Relaxed structures from a DFT study of interstitial H in amorphous In-Ga oxide (In:Ga = 2:1)

They can include metastable forms and reference structures, such as a clean host or a free molecule. Learned potentials proposed many of the starting structures, and made any amorphous part.

A periodic cell (Ga24HIn48O108, charge +1), relaxed in r2SCAN:
181
Lattice="13.1881 0 0 0 13.1881 0 0 0 13.1881" pbc="T T T"
In 2.444 0.76 0.223
In 8.345 0.956 0.251
O 7.498 7.333 0.396
O 11.844 10.537 0.401
O 2.605 11.839 0.502
O 10.514 8.139 0.609
In 0.557 11.323 0.557
O 10.225 12.811 0.579
O 2.443 6.974 0.676
O 8.127 10.258 0.911
O 11.922 3.135 0.977
O 3.811 3.643 0.958
Ga 0.603 7.024 0.985
Ga 8.778 8.541 0.95
In 11.709 1.032 1.114
In 9.989 4.021 1.082
Ga 3.845 10.665 1.137
O 0.591 0.377 1.294
O 6.442 2.004 1.339
Ga 0.273 4.019 1.286
O 7.591 4.768 1.431
O 9.502 2.104 1.719
O 0.302 8.667 1.73
Ga 11.685 9.222 1.703
O 5.564 8.44 1.857
O 7.673 12.912 1.867
O 3.507 0.861 2.088
O 13.075 5.725 2.118
In 9.41 11.813 2.23
O 5.142 11.35 2.278
In 5.682 0.232 2.379
Ga 6.883 3.408 2.442
In 6.845 6.652 2.407
In 3.592 7.572 2.391
O 4.794 5.95 2.522
O 3.101 9.626 2.622
O 1.28 3.482 2.703
O 0.643 11.25 2.739
O 10.074 5.214 2.793
O 8.264 8.268 2.762
In 6.762 10.034 2.778
In 3.3 2.874 2.92
O 10.852 10.432 2.962
O 11.009 0.164 3.089
O 11.499 8.016 3.233
In 1.806 13.065 3.167
O 5.309 3.463 3.456
Ga 11.406 6.22 3.532
In 1.053 9.282 3.598
In 9.656 1.701 3.73
O 1.968 7.26 3.838
In 1.244 5.22 3.921
O 8.4 10.767 3.929
O 7.912 3.043 3.984
In 9.766 8.836 4.113
In 12.107 11.845 4.111
O 6.96 5.73 4.228
Ga 3.896 10.316 4.216
Ga 4.931 5.264 4.282
O 5.64 0.694 4.388
O 2.478 1.508 4.499
O 3.109 4.482 4.514
O 3.12 11.926 4.508
In 8.899 4.919 4.631
O 5.588 9.828 4.662
O 10.569 3.306 4.758
O 12.606 5.568 4.8
O 0.479 13.006 4.864
O 9.982 6.737 5
O 8.79 0.445 5.122
O 13.133 10.173 5.15
In 6.156 2.562 5.228
O 4.63 6.9 5.307
O 2.599 9.505 5.349
In 4.023 0.268 5.65
In 8.954 11.585 5.843
Ga 1.13 1.264 5.89
In 2.758 7.469 5.932
O 5.387 4.438 6.005
O 11.032 11.798 5.994
O 9.853 9.353 6.13
Ga 11.346 2.959 6.34
Ga 6.344 9.588 6.339
In 1.479 11.262 6.258
O 7.264 8.036 6.445
O 4.471 2.103 6.609
In 3.305 3.898 6.626
Ga 8.8 1.253 6.744
O 12.433 1.479 6.722
O 1.69 5.749 6.67
In 6.19 6.247 6.661
In 12.771 6.212 6.746
O 8.235 5.366 6.755
In 11.814 9.858 6.828
O 7.19 11.141 6.826
O 2.182 0.002 6.88
O 1.519 2.808 6.866
In 9.26 7.404 6.906
O 7.249 2.186 7.004
O 9.849 2.634 7.346
O 13.047 8.189 7.309
O 12.135 4.192 7.526
O 4.902 12.666 7.46
O 9.353 13.007 7.712
O 13.006 11.43 7.79
O 10.972 6.639 7.947
In 11.541 12.961 7.923
O 3.071 7.706 7.981
O 5.448 9.609 8.081
O 2.442 10.68 8.139
In 8.312 3.83 8.176
In 5.589 1.706 8.319
Ga 6.211 11.605 8.446
In 0.227 2.705 8.502
O 3.821 4.689 8.523
Ga 3.604 9.334 8.548
In 3.15 12.684 8.724
In 2.211 5.952 8.826
O 5.995 6.485 8.768
O 8.776 8.278 8.905
O 11.223 9.467 8.869
Ga 11.333 5.109 9.037
O 13.164 6.104 9.25
Ga 12.338 7.939 9.16
O 6.664 0.155 9.305
O 6.608 3.357 9.37
O 12.314 1.189 9.484
O 9.493 4.994 9.489
In 6.736 8.267 9.493
O 3.919 1.351 9.613
O 7.806 10.892 9.573
Ga 9.652 10.081 9.652
In 0.557 10.854 9.698
In 8.711 13.031 9.742
O 1.522 3.622 9.838
O 10.557 11.924 9.785
O 9.011 2.017 9.855
O 4.703 11.608 9.913
O 1.471 12.711 9.899
Ga 9.302 6.808 9.974
In 5.287 5.007 10.133
O 0.541 8.83 10.078
O 11.921 3.979 10.412
O 3.623 9.15 10.377
O 10.985 7.199 10.624
Ga 2.805 2.461 10.68
O 7.772 6.822 10.923
Ga 0.146 0.442 10.983
In 10.765 2.367 11.015
Ga 7.704 2.781 10.994
O 2.221 6.229 10.966
In 5.394 0.094 11.12
In 0.396 5.035 11.188
O 3.965 3.762 11.341
O 6.283 9.217 11.308
Ga 4.715 10.355 11.341
In 2.127 8.221 11.463
O 9.577 9.967 11.517
O 12.941 11.846 11.557
O 1.487 1.566 11.709
O 6.646 4.151 11.795
O 8.631 12.703 11.807
O 6.758 1.486 11.906
O 4.882 6.286 12.045
In 7.683 10.823 11.999
In 10.833 11.713 12.036
O 11.827 0.998 12.11
O 4.111 1.162 12.325
H 0.207 9.422 12.275
O 9.145 2.848 12.371
O 5.733 11.618 12.375
Ga 11.079 6.972 12.457
In 7.895 5.55 12.565
O 12.897 6.738 12.567
O 1.117 9.597 12.563
In 3.218 5.195 12.849
O 9.982 5.531 12.8
In 5.272 2.81 12.911
In 5.577 7.994 12.906
O 4.018 9.473 12.923
O 1.224 4.384 12.962

A periodic cell (Ga24HIn48O108, charge +1), relaxed in HSE06:
181
Lattice="13.1881 0 0 0 13.1881 0 0 0 13.1881" pbc="T T T"
In 2.472 0.726 0.219
In 8.371 0.961 0.244
O 7.478 7.33 0.398
O 11.883 10.515 0.383
O 2.615 11.817 0.5
O 10.494 8.159 0.578
In 0.576 11.313 0.565
O 10.267 12.802 0.568
O 2.446 6.938 0.72
O 8.125 10.251 0.906
O 11.945 3.12 1.011
O 3.84 3.66 0.957
Ga 0.608 7.028 0.984
Ga 8.761 8.53 0.952
In 11.739 1.022 1.106
In 10.022 4.011 1.091
Ga 3.87 10.663 1.146
O 0.607 0.354 1.285
Ga 0.293 4.026 1.278
O 6.427 2.009 1.354
O 7.552 4.782 1.442
O 9.505 2.109 1.72
Ga 11.676 9.214 1.695
O 0.284 8.646 1.777
O 5.558 8.434 1.853
O 7.705 12.936 1.858
O 3.502 0.864 2.087
O 13.099 5.719 2.111
In 9.421 11.818 2.212
O 5.182 11.366 2.252
In 5.711 0.24 2.386
Ga 6.861 3.418 2.45
In 6.82 6.651 2.414
In 3.585 7.577 2.391
O 4.783 5.97 2.565
O 3.128 9.633 2.637
O 1.31 3.506 2.691
O 0.661 11.252 2.74
O 10.078 5.175 2.811
O 8.241 8.267 2.761
In 6.759 10.025 2.772
In 3.305 2.878 2.912
O 10.855 10.44 2.946
O 11.008 0.164 3.081
O 11.422 7.996 3.195
In 1.819 13.064 3.171
O 5.292 3.466 3.472
Ga 11.365 6.219 3.572
In 1.075 9.301 3.602
In 9.656 1.703 3.723
In 1.245 5.244 3.897
O 1.981 7.277 3.855
O 8.4 10.773 3.908
O 7.898 3.039 3.983
In 9.745 8.845 4.096
In 12.109 11.851 4.104
O 6.953 5.726 4.226
Ga 3.9 10.312 4.243
Ga 4.916 5.266 4.306
O 5.635 0.706 4.386
O 2.482 1.503 4.494
O 3.09 4.492 4.537
O 3.141 11.931 4.505
In 8.875 4.909 4.629
O 5.595 9.832 4.67
O 10.548 3.288 4.78
O 12.623 5.606 4.798
O 0.479 13.009 4.851
O 9.961 6.713 4.999
O 8.804 0.455 5.128
O 13.142 10.184 5.146
In 6.15 2.567 5.232
O 4.627 6.889 5.354
O 2.597 9.51 5.359
In 4.028 0.273 5.649
In 8.946 11.598 5.817
Ga 1.139 1.258 5.882
In 2.76 7.473 5.94
O 5.383 4.433 6.015
O 11.015 11.783 5.973
O 9.85 9.331 6.099
Ga 6.356 9.582 6.347
In 1.472 11.264 6.263
Ga 11.333 2.951 6.356
O 7.257 8.022 6.455
O 4.475 2.1 6.616
In 3.305 3.888 6.631
O 12.427 1.475 6.722
O 1.68 5.777 6.692
In 6.19 6.237 6.673
Ga 8.797 1.256 6.75
O 8.22 5.36 6.757
In 12.773 6.212 6.752
In 11.795 9.863 6.805
O 7.205 11.135 6.824
O 1.525 2.794 6.865
In 9.256 7.401 6.901
O 2.188 13.179 6.869
O 7.244 2.181 7
O 13.004 8.194 7.296
O 9.833 2.641 7.357
O 12.137 4.183 7.535
O 4.91 12.673 7.46
O 9.372 13.02 7.718
O 12.983 11.433 7.779
O 10.967 6.63 7.938
In 11.539 12.97 7.925
O 3.05 7.738 7.986
O 5.458 9.609 8.086
O 2.445 10.696 8.13
In 8.303 3.834 8.172
In 5.596 1.695 8.318
Ga 6.222 11.61 8.446
In 0.235 2.698 8.486
O 3.793 4.687 8.527
Ga 3.614 9.358 8.544
In 3.159 12.689 8.72
In 2.213 5.973 8.812
O 5.971 6.461 8.778
O 11.164 9.459 8.822
O 8.745 8.243 8.902
Ga 11.337 5.111 9.039
Ga 12.296 7.948 9.133
O 13.158 6.118 9.245
O 6.677 0.158 9.304
O 6.617 3.347 9.37
O 12.33 1.198 9.476
O 9.494 4.989 9.469
In 6.73 8.218 9.508
O 3.928 1.35 9.613
Ga 9.642 10.105 9.645
O 7.83 10.917 9.566
In 0.54 10.893 9.679
O 1.501 3.594 9.849
O 10.572 11.935 9.792
In 8.725 13.035 9.751
O 9.027 2.007 9.88
O 4.713 11.616 9.907
O 1.467 12.725 9.868
Ga 9.291 6.791 9.973
In 5.279 4.981 10.137
O 0.479 8.881 10.055
O 11.905 4.009 10.439
O 3.594 9.187 10.376
O 10.967 7.194 10.625
Ga 2.805 2.458 10.676
O 2.2 6.253 10.943
O 7.773 6.789 10.934
Ga 0.155 0.456 10.983
In 10.774 2.379 11.021
Ga 7.714 2.776 11.003
In 5.417 0.097 11.117
In 0.402 5.036 11.175
O 3.96 3.757 11.343
O 6.286 9.204 11.29
Ga 4.733 10.356 11.333
In 2.056 8.246 11.363
O 9.582 9.988 11.506
O 12.955 11.858 11.551
O 1.527 1.533 11.716
O 6.65 4.141 11.798
O 8.647 12.705 11.812
O 6.773 1.485 11.917
O 4.871 6.282 12.046
In 7.7 10.827 11.996
In 10.855 11.696 12.033
O 11.856 1.036 12.107
O 4.143 1.142 12.339
O 5.77 11.618 12.336
O 9.159 2.845 12.377
H 0.191 9.395 12.351
Ga 11.069 6.962 12.458
In 7.886 5.54 12.588
O 12.885 6.732 12.576
O 1.113 9.535 12.602
O 9.967 5.53 12.835
In 5.275 2.802 12.913
O 1.23 4.387 12.943
In 3.22 5.197 12.856
In 5.568 7.99 12.896
O 4.065 9.496 12.927

A periodic cell (Ga24In48O108), relaxed in r2SCAN:
180
Lattice="13.1881 0 0 0 13.1881 0 0 0 13.1881" pbc="T T T"
In 8.319 0.98 0.245
In 2.459 0.784 0.26
In 0.668 10.99 0.322
O 7.511 7.341 0.386
O 11.839 10.563 0.354
O 10.53 8.127 0.617
O 10.239 12.924 0.569
O 2.44 6.942 0.72
O 2.558 11.874 0.787
O 3.74 3.609 0.93
Ga 0.598 6.991 0.939
Ga 8.789 8.546 0.942
O 8.148 10.266 0.914
In 11.871 0.969 1.1
In 9.965 4.055 1.108
O 11.839 3.09 1.225
Ga 3.879 10.675 1.181
O 6.392 1.976 1.32
Ga 0.227 3.994 1.345
O 0.71 0.64 1.436
O 7.593 4.782 1.452
O 0.378 8.759 1.477
Ga 11.707 9.254 1.646
O 7.674 12.914 1.841
O 9.04 2.338 1.862
O 5.597 8.411 1.903
O 3.59 0.874 2.1
O 13.007 5.757 2.092
In 9.408 11.847 2.211
O 5.186 11.334 2.305
In 5.685 0.225 2.396
Ga 7.108 3.272 2.431
In 6.862 6.636 2.411
In 3.609 7.553 2.42
O 4.803 5.921 2.505
O 0.552 11.225 2.642
O 1.321 3.561 2.725
O 3.105 9.602 2.652
O 10.079 5.301 2.795
O 8.315 8.26 2.758
In 6.786 10.013 2.802
In 3.348 2.868 2.92
O 10.843 10.442 2.913
O 10.993 0.21 3.051
In 1.837 13.003 3.104
O 11.674 8.075 3.22
O 5.411 3.446 3.419
Ga 11.499 6.247 3.45
In 1.008 9.296 3.523
In 9.697 1.75 3.746
O 1.925 7.288 3.817
O 8.416 10.79 3.916
In 1.293 5.223 3.988
O 7.954 3.103 4.142
In 9.836 8.837 4.083
In 12.12 11.864 4.075
Ga 3.892 10.296 4.246
Ga 4.985 5.222 4.254
O 6.98 5.801 4.273
O 5.687 0.666 4.418
O 2.525 1.49 4.487
O 3.166 4.456 4.513
O 3.137 11.919 4.472
In 8.943 4.989 4.647
O 10.663 3.334 4.728
O 5.593 9.826 4.676
O 12.618 5.57 4.773
O 0.484 13.034 4.788
O 10.039 6.809 5.005
O 8.837 0.447 5.113
O 13.155 10.193 5.134
In 6.164 2.558 5.233
O 4.611 6.885 5.263
O 2.608 9.515 5.397
In 4.029 0.251 5.634
Ga 1.155 1.242 5.84
In 8.978 11.583 5.834
In 2.754 7.476 5.917
O 5.41 4.436 6.017
O 11.066 11.819 5.976
O 9.848 9.4 6.09
Ga 11.36 2.931 6.331
Ga 6.36 9.608 6.342
In 1.467 11.204 6.335
O 7.278 8.058 6.407
O 4.475 2.088 6.612
In 3.326 3.888 6.625
O 1.679 5.739 6.606
In 6.214 6.271 6.6
Ga 8.809 1.237 6.743
O 12.447 1.454 6.738
In 12.749 6.194 6.722
O 1.533 2.785 6.834
O 8.264 5.4 6.753
In 11.815 9.888 6.821
O 7.202 11.161 6.83
In 9.268 7.466 6.912
O 2.171 13.145 6.857
O 7.246 2.145 7.026
O 12.988 8.175 7.248
O 9.832 2.651 7.304
O 12.133 4.173 7.521
O 4.879 12.643 7.473
O 9.377 13 7.72
O 10.952 6.622 7.948
O 13.013 11.37 7.884
O 3.027 7.705 7.963
In 11.571 12.922 7.972
In 8.277 3.828 8.138
O 5.452 9.607 8.073
O 2.449 10.658 8.228
In 5.582 1.678 8.323
In 0.237 2.669 8.464
O 3.771 4.677 8.535
Ga 6.19 11.581 8.45
Ga 3.619 9.302 8.578
O 5.95 6.461 8.724
In 3.12 12.68 8.736
In 2.177 5.958 8.811
O 11.07 9.404 8.772
O 8.684 8.226 8.915
Ga 11.315 5.09 9.024
Ga 12.238 7.923 9.09
O 13.158 6.082 9.203
O 6.64 0.122 9.318
O 6.588 3.354 9.362
O 12.243 1.235 9.5
O 9.467 4.952 9.469
In 6.65 8.22 9.528
O 3.909 1.342 9.61
O 7.783 10.89 9.576
Ga 9.592 10.057 9.654
In 8.693 13.01 9.742
O 8.988 1.996 9.85
O 1.486 3.591 9.839
O 10.532 11.896 9.805
O 1.393 12.82 9.838
In 0.648 10.856 9.93
O 4.646 11.568 9.941
Ga 9.234 6.755 9.965
O 0.413 8.786 9.993
In 5.272 5 10.133
O 11.875 4.028 10.446
O 3.758 8.935 10.371
O 10.917 7.177 10.599
Ga 2.797 2.452 10.675
O 7.696 6.73 10.905
Ga 0.128 0.529 10.997
In 10.737 2.389 10.994
Ga 7.681 2.765 10.982
O 2.184 6.25 10.977
In 5.374 0.057 11.13
In 0.379 5.031 11.173
O 3.938 3.765 11.336
O 6.284 9.203 11.338
In 1.964 8.273 11.359
Ga 4.639 10.298 11.364
O 9.536 9.936 11.522
O 12.859 11.978 11.594
O 1.512 1.584 11.736
O 6.632 4.114 11.806
O 8.627 12.673 11.82
O 6.746 1.462 11.888
O 1.674 10.203 11.861
In 7.64 10.806 12.011
In 10.781 11.7 12.04
O 4.902 6.231 12.089
O 11.913 1.196 12.155
O 4.106 1.142 12.324
O 9.139 2.832 12.382
Ga 11.069 6.981 12.427
O 5.691 11.593 12.384
O 12.897 6.78 12.507
In 7.866 5.527 12.588
O 9.973 5.536 12.8
In 5.248 2.804 12.924
In 3.179 5.194 12.851
In 5.564 7.967 12.925
O 1.132 4.416 13.001
O 4.071 9.468 13.005

A periodic cell (Ga24HIn48O108, charge -1), relaxed in r2SCAN:
181
Lattice="13.1881 0 0 0 13.1881 0 0 0 13.1881" pbc="T T T"
O 12.073 10.475 0.213
In 2.373 0.748 0.279
In 8.316 0.996 0.252
O 7.47 7.383 0.407
O 10.269 12.767 0.545
O 10.506 8.214 0.59
O 2.464 11.818 0.764
O 2.42 6.799 0.898
Ga 8.762 8.594 0.931
O 8.07 10.299 0.921
O 11.889 3.136 1.008
O 3.801 3.667 0.986
Ga 0.588 6.99 0.966
In 11.768 0.996 1.114
In 9.97 4.035 1.084
Ga 3.86 10.688 1.197
O 6.437 2.044 1.339
Ga 0.254 4.002 1.308
O 0.656 0.755 1.505
O 7.572 4.804 1.459
Ga 11.761 9.291 1.617
O 9.46 2.124 1.73
O 0.364 8.684 1.651
O 5.562 8.46 1.904
O 7.66 12.954 1.857
O 3.569 0.867 2.078
O 13.012 5.732 2.138
In 9.384 11.85 2.214
O 5.171 11.376 2.292
In 5.67 0.265 2.382
In 6.841 6.695 2.428
Ga 6.868 3.437 2.458
In 3.593 7.583 2.453
O 4.81 5.969 2.566
O 1.288 3.562 2.733
O 3.107 9.629 2.683
O 10.082 5.234 2.803
O 8.285 8.297 2.756
In 6.765 10.047 2.802
O 10.837 10.432 2.836
O 0.541 11.248 2.782
In 3.276 2.867 2.924
O 10.965 0.162 3.083
In 1.759 12.996 3.114
O 11.573 8.044 3.195
O 5.296 3.474 3.478
Ga 11.463 6.235 3.474
In 1.018 9.332 3.57
In 9.656 1.73 3.739
In 1.246 5.268 3.943
O 1.93 7.314 3.895
O 8.415 10.813 3.914
O 7.914 3.083 3.998
In 9.823 8.839 4.07
In 12.102 11.838 4.085
O 6.964 5.758 4.247
Ga 4.923 5.277 4.308
Ga 3.886 10.324 4.268
O 5.679 0.717 4.399
O 2.469 1.499 4.462
O 3.105 4.506 4.544
O 3.141 11.955 4.458
In 8.917 4.967 4.64
O 5.592 9.859 4.677
O 10.578 3.318 4.789
O 12.597 5.59 4.817
O 0.469 12.991 4.896
O 9.995 6.784 5.003
O 8.793 0.48 5.144
In 6.162 2.592 5.243
O 13.102 10.144 5.181
O 4.595 6.922 5.333
O 2.597 9.559 5.417
In 4.029 0.292 5.608
In 8.954 11.606 5.835
Ga 1.145 1.261 5.859
In 2.714 7.502 5.95
O 5.391 4.467 6.032
O 11.026 11.828 5.981
O 9.831 9.391 6.08
Ga 6.365 9.613 6.342
In 1.438 11.284 6.253
Ga 11.344 2.971 6.381
O 7.271 8.054 6.355
O 4.457 2.134 6.601
In 3.29 3.93 6.645
O 12.431 1.48 6.748
O 1.653 5.764 6.694
In 6.193 6.288 6.66
Ga 8.803 1.267 6.775
O 8.229 5.393 6.763
In 12.727 6.222 6.772
In 11.777 9.883 6.84
O 7.196 11.173 6.83
O 2.221 13.185 6.825
O 1.521 2.798 6.851
In 9.242 7.463 6.912
O 7.246 2.2 7.018
O 12.975 8.199 7.342
O 9.832 2.663 7.368
O 4.916 12.725 7.44
O 12.136 4.19 7.581
O 9.354 13.02 7.744
O 12.984 11.419 7.804
O 10.913 6.63 7.958
O 2.954 7.775 7.984
O 5.446 9.626 8.039
In 11.535 12.964 7.966
In 8.283 3.856 8.184
O 2.465 10.724 8.178
In 5.577 1.718 8.312
In 0.25 2.635 8.496
O 3.759 4.718 8.547
Ga 6.182 11.628 8.454
Ga 3.636 9.352 8.559
In 3.14 12.767 8.704
In 2.164 5.999 8.849
O 5.925 6.51 8.762
O 11.036 9.443 8.803
O 8.628 8.271 8.918
Ga 11.311 5.129 9.081
Ga 12.244 7.997 9.177
O 6.634 0.181 9.324
O 13.11 6.147 9.279
O 6.564 3.392 9.364
O 12.11 1.308 9.505
O 9.452 5.001 9.509
O 1.254 13.124 9.525
O 3.922 1.384 9.632
In 6.582 8.276 9.609
O 7.761 10.943 9.574
Ga 9.541 10.083 9.677
In 0.772 10.995 9.676
O 4.662 11.617 9.849
O 10.511 11.94 9.844
In 8.674 13.042 9.781
O 8.947 2.031 9.867
O 1.468 3.58 9.878
Ga 9.208 6.815 9.971
O 0.387 8.959 10.078
In 5.244 5.029 10.151
O 3.889 8.863 10.323
O 11.841 4.069 10.522
O 10.887 7.242 10.633
Ga 2.773 2.435 10.744
Ga 0.078 0.541 10.93
O 7.676 6.78 10.921
In 10.722 2.393 11.01
Ga 7.642 2.791 10.998
O 2.167 6.306 10.979
In 5.321 0.102 11.118
In 0.38 5.052 11.211
In 2.032 8.402 11.281
O 2.291 10.743 11.286
O 3.912 3.791 11.355
O 6.269 9.286 11.386
Ga 4.259 10.465 11.364
O 12.968 11.909 11.414
O 9.483 10.007 11.546
O 1.44 1.54 11.748
O 6.601 4.148 11.81
O 6.666 1.51 11.905
O 8.482 12.725 11.851
In 7.528 10.865 12.028
In 10.865 11.655 12.022
O 11.81 1.029 12.12
O 4.909 6.272 12.121
O 3.996 1.198 12.301
O 9.098 2.845 12.377
O 5.474 11.631 12.391
Ga 11.02 6.985 12.461
In 7.803 5.577 12.601
O 12.81 6.654 12.604
O 9.894 5.571 12.836
H 1.227 8.861 12.802
In 5.214 2.812 12.925
In 3.195 5.227 12.875
In 5.528 8.061 12.907
O 1.207 4.372 12.982
O 3.942 9.448 13.029
In 0.873 10.818 12.998

A periodic cell (Ga24HIn48O108, charge -1), relaxed in HSE06:
181
Lattice="13.1881 0 0 0 13.1881 0 0 0 13.1881" pbc="T T T"
In 8.32 1.001 0.248
O 12.1 10.457 0.206
In 2.404 0.721 0.29
O 7.453 7.371 0.407
O 10.306 12.763 0.525
O 10.487 8.228 0.558
O 2.47 11.798 0.735
O 2.411 6.791 0.896
Ga 8.744 8.579 0.931
O 8.066 10.287 0.911
O 3.823 3.677 0.985
Ga 0.58 6.991 0.969
In 11.81 0.977 1.104
O 11.902 3.114 1.065
In 9.995 4.018 1.092
Ga 3.869 10.687 1.197
Ga 0.262 4.008 1.311
O 6.42 2.043 1.354
O 0.684 0.746 1.512
O 7.529 4.814 1.465
Ga 11.752 9.28 1.61
O 9.419 2.14 1.74
O 0.353 8.671 1.684
O 7.68 12.962 1.849
O 5.553 8.457 1.886
O 3.573 0.871 2.091
O 13.017 5.729 2.139
In 9.397 11.853 2.19
O 5.197 11.386 2.261
In 5.686 0.269 2.395
In 6.81 6.692 2.425
In 3.58 7.596 2.428
Ga 6.855 3.439 2.467
O 4.785 5.995 2.605
O 1.324 3.598 2.724
O 3.125 9.638 2.687
O 10.084 5.198 2.813
O 8.261 8.295 2.753
In 6.762 10.043 2.787
O 10.841 10.438 2.824
O 0.56 11.27 2.813
In 3.286 2.872 2.923
O 10.966 0.163 3.068
In 1.763 13.016 3.141
O 11.506 8.023 3.154
O 5.282 3.483 3.493
Ga 11.44 6.226 3.487
In 1.039 9.361 3.571
In 9.655 1.731 3.733
In 1.253 5.291 3.937
O 1.944 7.331 3.895
O 8.415 10.816 3.888
O 7.899 3.085 4.007
In 9.805 8.838 4.051
In 12.104 11.844 4.084
O 6.954 5.759 4.236
Ga 4.912 5.287 4.332
Ga 3.891 10.334 4.277
O 5.674 0.738 4.401
O 3.174 11.975 4.445
O 2.466 1.505 4.469
O 3.092 4.517 4.577
In 8.892 4.965 4.629
O 5.596 9.863 4.675
O 10.563 3.298 4.801
O 12.613 5.627 4.815
O 0.465 12.996 4.912
O 9.973 6.766 4.991
O 8.812 0.487 5.151
O 13.106 10.148 5.184
In 6.155 2.603 5.251
O 4.597 6.915 5.38
O 2.592 9.576 5.408
In 4.036 0.299 5.614
In 8.948 11.613 5.802
Ga 1.154 1.259 5.872
In 2.721 7.517 5.942
O 5.39 4.467 6.045
O 11.01 11.811 5.962
O 9.832 9.368 6.052
Ga 6.373 9.612 6.341
In 1.421 11.286 6.266
Ga 11.33 2.963 6.391
O 7.259 8.044 6.378
O 4.462 2.135 6.615
In 3.291 3.924 6.659
O 1.641 5.807 6.705
In 6.186 6.283 6.686
Ga 8.802 1.264 6.784
O 12.424 1.483 6.761
O 8.209 5.389 6.76
In 12.724 6.231 6.775
In 11.76 9.888 6.828
O 7.21 11.169 6.819
O 2.231 13.172 6.821
O 1.527 2.789 6.868
In 9.237 7.455 6.897
O 7.241 2.189 7.018
O 12.939 8.207 7.339
O 9.815 2.671 7.373
O 4.923 12.733 7.442
O 12.134 4.187 7.576
O 12.963 11.424 7.804
O 9.375 13.033 7.758
O 10.904 6.623 7.94
O 2.954 7.81 7.969
O 5.456 9.64 8.04
In 11.533 12.972 7.977
In 8.273 3.861 8.174
O 2.46 10.732 8.175
In 5.586 1.702 8.315
In 0.241 2.648 8.492
Ga 6.188 11.624 8.451
O 3.729 4.734 8.552
Ga 3.648 9.375 8.559
In 3.147 12.768 8.702
In 2.168 6.049 8.829
O 5.912 6.496 8.784
O 11.009 9.444 8.785
O 8.62 8.241 8.91
Ga 11.313 5.132 9.072
Ga 12.228 8.006 9.165
O 6.639 0.174 9.33
O 13.103 6.152 9.264
O 6.573 3.385 9.363
O 12.133 1.306 9.505
O 9.456 4.995 9.484
O 1.27 13.1 9.533
O 3.933 1.377 9.638
In 6.602 8.243 9.617
O 7.776 10.952 9.563
Ga 9.542 10.105 9.674
In 0.769 11.002 9.667
O 4.651 11.624 9.843
In 8.678 13.04 9.796
O 8.963 2.014 9.891
O 1.447 3.54 9.901
O 10.511 11.947 9.861
Ga 9.212 6.799 9.962
O 0.37 8.973 10.066
In 5.232 5.01 10.158
O 3.873 8.876 10.323
O 11.837 4.08 10.521
O 10.883 7.23 10.631
Ga 2.774 2.424 10.744
Ga 0.095 0.544 10.933
O 2.143 6.322 10.948
O 7.697 6.757 10.932
In 10.735 2.397 11.011
Ga 7.653 2.788 11.004
In 5.338 0.101 11.12
In 0.386 5.053 11.194
In 2.011 8.408 11.256
O 2.276 10.73 11.276
O 3.909 3.781 11.359
O 6.294 9.259 11.376
Ga 4.244 10.471 11.357
O 12.964 11.915 11.414
O 9.485 10.021 11.538
O 1.484 1.494 11.758
O 6.606 4.147 11.81
O 6.673 1.516 11.91
O 8.458 12.721 11.861
In 7.529 10.856 12.022
In 10.879 11.623 12.024
O 11.854 1.081 12.125
O 4.877 6.275 12.113
O 4.03 1.178 12.325
O 9.113 2.839 12.378
O 5.487 11.615 12.351
Ga 11.014 6.973 12.46
In 7.81 5.566 12.616
O 12.802 6.648 12.611
H 1.249 8.846 12.808
In 5.22 2.806 12.927
In 3.191 5.215 12.882
O 9.893 5.56 12.865
In 5.523 8.055 12.887
O 1.198 4.382 12.972
O 3.962 9.457 13.025
In 0.883 10.814 12.968
